Relaxed structures: I41/amd Sn(101) on I41md TaAs(101)

4 cells of Sn(101) on 4 of TaAs(101), with [10-1] along [010]; the film is strained by +4.2% and +3.4% in the plane and −3.1% along its normal. The learned potential PET-MAD placed the film on the substrate, for up to three pairs of terminations. DFT then relaxed up to 6 Å on each side of the interface, with the rest of the substrate held and the rest of the film rigid, and the same atoms of each slab alone.

The interface (As32Sn40Ta32), relaxed in r2SCAN+rVV10:
104
Lattice="-6.8749 0 0 0 -12.1658 0 0 0 38.4" pbc="T T F"
As -5.178 -10.22 6.619
As -1.741 -10.22 6.619
As -3.459 -4.138 6.619
As -0.022 -4.138 6.619
Ta -6.873 -6.244 7.92
Ta -3.435 -6.244 7.92
Ta -5.154 -0.161 7.92
Ta -1.717 -0.161 7.92
Ta -3.439 -9.811 8.587
Ta -0.001 -9.811 8.587
Ta -5.158 -3.728 8.587
Ta -1.72 -3.728 8.587
As -5.155 -7.855 9.103
As -1.717 -7.855 9.103
As -6.873 -1.772 9.103
As -3.436 -1.772 9.103
As -5.157 -11.126 10.074
As -1.719 -11.126 10.074
As -3.438 -5.043 10.074
As -0.001 -5.043 10.074
Ta -3.438 -7.436 11.096
Ta 0 -7.436 11.096
Ta -5.157 -1.353 11.096
Ta -1.719 -1.353 11.096
Ta -6.874 -10.707 11.953
Ta -3.437 -10.707 11.953
Ta -5.155 -4.624 11.953
Ta -1.718 -4.624 11.953
As -5.156 -8.835 12.482
As -1.719 -8.835 12.482
As -3.437 -2.752 12.482
As 0 -2.752 12.482
As -5.156 -12.119 13.306
As -1.719 -12.119 13.306
As -3.437 -6.036 13.306
As 0 -6.036 13.306
Ta -6.872 -8.401 14.416
Ta -3.433 -8.407 14.418
Ta -5.154 -2.322 14.4
Ta -1.713 -2.322 14.4
Ta -6.87 -11.66 15.215
Ta -3.435 -11.665 15.22
Ta -5.147 -5.617 15.226
Ta -1.715 -5.611 15.222
As -5.153 -9.799 15.812
As -1.709 -9.803 15.815
As -6.866 -3.74 15.761
As -3.434 -3.731 15.763
As -6.869 -7.021 16.635
As -3.415 -7.029 16.634
As -5.167 -0.91 16.591
As -1.695 -0.907 16.585
Ta -1.699 -3.245 17.645
Ta -3.43 -9.384 17.734
Ta -5.158 -3.253 17.658
Ta -6.862 -9.368 17.758
Ta -3.421 -0.504 18.421
Ta -5.144 -6.587 18.509
Ta 0 -0.589 18.532
Ta -1.689 -6.603 18.553
As -3.397 -4.718 18.919
As -6.863 -4.683 18.995
As -5.184 -10.842 19.07
As -1.674 -10.837 19.064
Sn -6.804 -8.151 20.378
Sn -1.919 -2.215 20.388
Sn -4.953 -2.04 20.404
Sn -3.477 -8.01 20.49
Sn -3.416 -10.893 21.109
Sn -5 -4.841 21.149
Sn -1.618 -5.116 21.326
Sn -0.102 -0.269 21.53
Sn -0.045 -8.07 23.324
Sn -3.004 -8.081 23.552
Sn -6.412 -5.14 23.793
Sn -2.756 -2.051 23.836
Sn -6.172 -10.87 23.876
Sn -3.237 -11.177 24.115
Sn -3.359 -5.092 24.093
Sn -6.691 -2.122 24.094
Sn -1.13 -11.147 26.349
Sn -4.567 -8.106 26.349
Sn -1.13 -5.064 26.349
Sn -4.567 -2.023 26.349
Sn -4.941 -11.149 26.905
Sn -1.504 -8.107 26.905
Sn -4.941 -5.066 26.905
Sn -1.504 -2.024 26.905
Sn -2.821 -11.151 29.169
Sn -6.259 -8.109 29.169
Sn -2.821 -5.068 29.169
Sn -6.259 -2.026 29.169
Sn -6.555 -11.15 29.555
Sn -3.118 -8.109 29.555
Sn -6.555 -5.067 29.555
Sn -3.118 -2.026 29.555
Sn -4.449 -11.146 31.792
Sn -1.011 -8.105 31.792
Sn -4.449 -5.063 31.792
Sn -1.011 -2.022 31.792
Sn -1.462 -11.145 32.047
Sn -4.9 -8.104 32.047
Sn -1.462 -5.062 32.047
Sn -4.9 -2.021 32.047

The strained slab of I41/amd Sn(101) alone (Sn40), relaxed in r2SCAN+rVV10:
40
Lattice="-6.8749 0 0 0 -12.1658 0 0 0 24" pbc="T T F"
Sn -4.337 -11.209 6.512
Sn -0.9 -8.168 6.512
Sn -4.337 -5.127 6.513
Sn -0.9 -2.085 6.513
Sn -1.329 -11.21 6.673
Sn -4.767 -8.168 6.673
Sn -1.329 -5.127 6.673
Sn -4.766 -2.085 6.673
Sn -6.188 -11.211 9.032
Sn -2.751 -8.169 9.032
Sn -6.188 -5.128 9.033
Sn -2.751 -2.086 9.033
Sn -3.007 -11.211 9.373
Sn -6.445 -8.169 9.374
Sn -3.007 -5.128 9.373
Sn -6.444 -2.087 9.373
Sn -0.91 -11.213 11.713
Sn -4.348 -8.171 11.713
Sn -0.91 -5.13 11.713
Sn -4.348 -2.088 11.713
Sn -4.722 -11.214 12.269
Sn -1.284 -8.172 12.269
Sn -4.722 -5.131 12.269
Sn -1.284 -2.089 12.269
Sn -2.602 -11.216 14.533
Sn -6.039 -8.174 14.533
Sn -2.602 -5.133 14.533
Sn -6.039 -2.092 14.533
Sn -6.336 -11.216 14.919
Sn -2.898 -8.174 14.919
Sn -6.336 -5.133 14.919
Sn -2.898 -2.091 14.919
Sn -4.229 -11.211 17.155
Sn -0.791 -8.17 17.155
Sn -4.229 -5.129 17.155
Sn -0.791 -2.087 17.155
Sn -1.243 -11.211 17.411
Sn -4.68 -8.169 17.411
Sn -1.243 -5.128 17.411
Sn -4.68 -2.086 17.411

The interface (As32Sn40Ta32), relaxed in r2SCAN+rVV10:
104
Lattice="-6.8749 0 0 0 -12.1658 0 0 0 38.4" pbc="T T F"
Ta -5.158 -12.031 6.709
Ta -1.721 -12.031 6.709
Ta -3.44 -5.949 6.709
Ta -0.002 -5.949 6.709
Ta -3.437 -9.868 7.392
Ta 0 -9.868 7.392
Ta -5.156 -3.785 7.392
Ta -1.719 -3.785 7.392
As -5.156 -7.788 7.683
As -1.719 -7.788 7.683
As -3.437 -1.706 7.683
As 0 -1.706 7.683
As -5.155 -11.035 8.912
As -1.718 -11.035 8.912
As -6.874 -4.952 8.912
As -3.436 -4.952 8.912
Ta -3.438 -7.396 9.76
Ta -0.001 -7.396 9.76
Ta -5.157 -1.312 9.76
Ta -1.719 -1.312 9.76
Ta -6.873 -10.656 10.736
Ta -3.436 -10.656 10.736
Ta -5.155 -4.574 10.736
Ta -1.717 -4.574 10.736
As -5.156 -8.747 11.19
As -1.719 -8.747 11.19
As -3.437 -2.664 11.19
As 0 -2.664 11.19
As -5.156 -12.119 12.03
As -1.719 -12.119 12.03
As -3.437 -6.036 12.03
As 0 -6.036 12.03
Ta -3.437 -8.397 13.126
Ta 0 -8.397 13.126
Ta -5.156 -2.314 13.126
Ta -1.719 -2.314 13.126
Ta -5.156 -5.571 13.946
Ta -1.719 -5.572 13.947
Ta -3.439 -11.667 13.954
Ta -0.002 -11.664 13.956
As -5.157 -9.79 14.51
As -1.724 -9.793 14.508
As -6.874 -3.701 14.521
As -3.436 -3.699 14.529
As -6.874 -6.993 15.291
As -3.442 -6.991 15.294
As -5.158 -0.906 15.321
As -1.719 -0.907 15.322
Ta -0.013 -9.352 16.438
Ta -3.438 -9.344 16.448
Ta -5.16 -3.253 16.473
Ta -1.702 -3.257 16.473
Ta -5.164 -6.451 17.166
Ta -1.719 -6.438 17.153
Ta -6.873 -0.369 17.216
Ta -3.436 -0.35 17.205
As -5.171 -10.671 17.907
As -1.732 -10.688 17.933
As -6.865 -4.615 17.938
As -3.435 -4.622 17.894
As -3.432 -7.859 18.489
As -0.044 -7.871 18.467
As -5.092 -1.827 18.576
As -1.728 -1.824 18.577
Sn -2.415 -10.708 20.729
Sn -5.65 -10.603 20.701
Sn -3.135 -4.642 20.703
Sn -6.771 -1.354 20.653
Sn -0.019 -4.523 20.832
Sn -3.329 -1.544 20.903
Sn -6.408 -7.554 21.014
Sn -3.406 -7.634 21.14
Sn -4.775 -4.601 23.424
Sn -1.358 -7.756 23.456
Sn -4.665 -10.737 23.624
Sn -1.21 -1.619 23.622
Sn -1.675 -10.775 23.75
Sn -1.694 -4.659 23.786
Sn -5.064 -1.583 23.815
Sn -5.128 -7.667 24.017
Sn -6.43 -10.744 26.13
Sn -2.993 -7.702 26.13
Sn -6.43 -4.661 26.13
Sn -2.993 -1.62 26.13
Sn -3.367 -10.745 26.686
Sn -6.804 -7.703 26.686
Sn -3.367 -4.662 26.686
Sn -6.804 -1.621 26.686
Sn -1.247 -10.747 28.95
Sn -4.684 -7.706 28.95
Sn -1.247 -4.664 28.95
Sn -4.684 -1.623 28.95
Sn -4.981 -10.747 29.336
Sn -1.544 -7.705 29.336
Sn -4.981 -4.664 29.336
Sn -1.544 -1.623 29.336
Sn -2.874 -10.743 31.572
Sn -6.311 -7.701 31.572
Sn -2.874 -4.66 31.572
Sn -6.311 -1.619 31.572
Sn -6.763 -10.742 31.828
Sn -3.325 -7.7 31.828
Sn -6.763 -4.659 31.828
Sn -3.325 -1.618 31.828
